Relaxed crystal structures

YNiSb (F-43m), relaxed in HSEsol:
{"group": "F-43m", "cell": {"a": 6.256}, "sites": [["Y", "4a", 0, 0, 0], ["Ni", "4c", 0.25, 0.25, 0.25], ["Sb", "4b", 0.5, 0.5, 0.5]]}

LaNiSb (F-43m), relaxed in r2SCAN:
{"group": "F-43m", "cell": {"a": 6.603}, "sites": [["La", "4a", 0, 0, 0], ["Ni", "4c", 0.25, 0.25, 0.25], ["Sb", "4b", 0.5, 0.5, 0.5]]}

NdNiSb (F-43m), relaxed in r2SCAN:
{"group": "F-43m", "cell": {"a": 6.487}, "sites": [["Nd", "4a", 0, 0, 0], ["Ni", "4c", 0.25, 0.25, 0.25], ["Sb", "4b", 0.5, 0.5, 0.5]]}

AcNiSb (F-43m), relaxed in r2SCAN:
{"group": "F-43m", "cell": {"a": 6.811}, "sites": [["Ac", "4a", 0, 0, 0], ["Ni", "4c", 0.25, 0.25, 0.25], ["Sb", "4b", 0.5, 0.5, 0.5]]}

NiAlSb (F-43m), relaxed in r2SCAN:
{"group": "F-43m", "cell": {"a": 5.913}, "sites": [["Al", "4a", 0, 0, 0], ["Ni", "4c", 0.25, 0.25, 0.25], ["Sb", "4b", 0.5, 0.5, 0.5]]}

ScNiSb (F-43m), relaxed in r2SCAN:
{"group": "F-43m", "cell": {"a": 6.293}, "sites": [["Sc", "4a", 0, 0, 0], ["Sb", "4c", 0.25, 0.25, 0.25], ["Ni", "4b", 0.5, 0.5, 0.5]]}
